Relaxed surfaces of DyMgPdAg (F-43m)

Miller indices refer to the conventional cell with roughly a = 6.8 Å. A slab's termination, or an adsorbate's site, needn't be the most stable one. Unless it was free, the lattice is the bulk crystal's, which may come from another functional.

A (110) slab (6 Ag, 6 Dy, 6 Mg and 6 Pd atoms), relaxed in r2SCAN with the first 8 atoms held:
24
Lattice="4.8212 0 0 0 6.8182 0 0 0 27.3929" pbc="T T F"
Dy 0 0 12.491
Pd 2.411 1.705 12.491
Mg 0 3.409 12.491
Ag 2.411 5.114 12.491
Mg 2.411 0 14.902
Ag 0 1.705 14.902
Dy 2.411 3.409 14.902
Pd 0 5.114 14.902
Ag 2.411 4.918 7.639
Dy 0 6.798 7.639
Mg 0 3.329 7.726
Pd 2.411 1.746 7.927
Ag 0 1.633 10.046
Pd 0 5.196 9.996
Mg 2.411 6.799 10.033
Dy 2.411 3.416 10.11
Dy 0 0.007 17.283
Ag 2.411 5.042 17.347
Pd 2.411 1.786 17.397
Mg 0 3.39 17.36
Pd 0 5.155 19.466
Mg 2.411 6.738 19.667
Ag 0 1.509 19.754
Dy 2.411 3.389 19.753

A (331) slab (7 Ag, 7 Dy, 7 Mg and 7 Pd atoms), relaxed in r2SCAN with the first 10 atoms held:
28
Lattice="4.8212 0 0 2.4106 10.5075 0 0 0 25.8983" pbc="T T F"
Mg 2.411 0.553 11.189
Pd 2.411 9.401 11.58
Dy 4.821 7.742 11.972
Ag 2.411 6.083 12.363
Mg 4.821 4.424 12.754
Pd 2.411 2.765 13.145
Dy 4.821 1.106 13.536
Ag 4.821 9.954 13.927
Mg 2.411 8.295 14.318
Pd 4.821 6.636 14.709
Ag 2.405 4.809 7.865
Mg 4.818 3.339 8.2
Pd 2.409 1.768 8.748
Dy 2.411 10.474 8.86
Ag 4.822 8.613 9.191
Mg 2.411 7.091 9.602
Pd 4.82 5.607 9.916
Dy 2.408 3.873 10.517
Ag 4.819 2.13 10.78
Dy 2.41 4.979 15.084
Ag 4.82 3.311 15.505
Mg 2.411 1.601 15.806
Pd 2.413 10.428 16.171
Dy 4.822 8.877 16.719
Ag 2.411 7.073 17.076
Mg 4.822 5.373 17.443
Pd 2.414 3.625 17.529
Dy 4.823 1.963 18.05

A (111) slab (4 Ag, 4 Dy, 4 Mg and 4 Pd atoms), relaxed in r2SCAN with the first 6 atoms held:
16
Lattice="4.8212 0 0 -2.4106 4.1753 0 0 0 30.1018" pbc="T T F"
Mg 2.411 1.392 12.591
Pd 0 0 13.575
Dy 0 2.784 14.559
Ag 2.411 1.392 15.543
Mg 0 0 16.527
Pd 0 2.784 17.511
Ag 0 0 7.866
Mg 0 2.784 8.661
Pd 2.411 1.392 9.554
Dy 0 0 10.663
Ag 0 2.784 11.605
Dy 2.411 1.392 18.502
Ag 0 0 19.529
Mg 0 2.784 20.495
Pd 2.411 1.392 21.396
Dy 0 0 22.394

A (210) slab (14 Ag, 14 Dy, 14 Mg and 14 Pd atoms), relaxed in r2SCAN with the first 20 atoms held:
56
Lattice="6.8182 0 0 0 15.2459 0 0 0 26.0121" pbc="T T F"
Dy 0 6.098 11.481
Mg 3.409 6.098 11.481
Mg 0 13.721 11.481
Dy 3.409 13.721 11.481
Ag 1.705 3.811 12.244
Pd 5.114 3.811 12.244
Pd 1.705 11.434 12.244
Ag 5.114 11.434 12.244
Dy 0 1.525 13.006
Mg 3.409 1.525 13.006
Mg 0 9.148 13.006
Dy 3.409 9.148 13.006
Pd 1.705 6.861 13.768
Ag 5.114 6.861 13.768
Ag 1.705 14.484 13.768
Pd 5.114 14.484 13.768
Mg 0 4.574 14.531
Dy 3.409 4.574 14.531
Dy 0 12.197 14.531
Mg 3.409 12.197 14.531
Ag 1.487 2.712 7.813
Pd 5.47 2.169 8.073
Mg 3.562 0.275 8.403
Ag 5.995 4.934 8.396
Dy 3.826 7.112 8.599
Mg 0.247 7.579 8.57
Dy 0.228 15.177 8.599
Ag 2.327 12.936 8.85
Pd 1.77 5.392 9.358
Pd 5.133 13.11 9.424
Dy 3.605 3.266 9.866
Mg 3.586 10.633 9.925
Dy 0.141 10.851 9.911
Mg 0.122 2.961 10.136
Ag 1.89 8.431 10.55
Pd 5.153 8.463 10.647
Ag 5.091 0.794 10.701
Pd 1.84 0.848 10.783
Pd 1.84 2.201 15.229
Ag 5.091 2.255 15.311
Pd 5.153 9.832 15.366
Ag 1.89 9.864 15.463
Mg 0.122 0.088 15.876
Dy 0.141 7.444 16.101
Mg 3.586 7.662 16.088
Dy 3.605 15.029 16.146
Pd 5.133 5.185 16.588
Pd 1.77 12.903 16.654
Ag 2.327 5.359 17.162
Dy 0.228 3.118 17.413
Mg 0.247 10.716 17.442
Dy 3.826 11.183 17.413
Mg 3.562 2.774 17.609
Ag 5.995 13.361 17.616
Pd 5.47 0.88 17.939
Ag 1.487 0.338 18.199
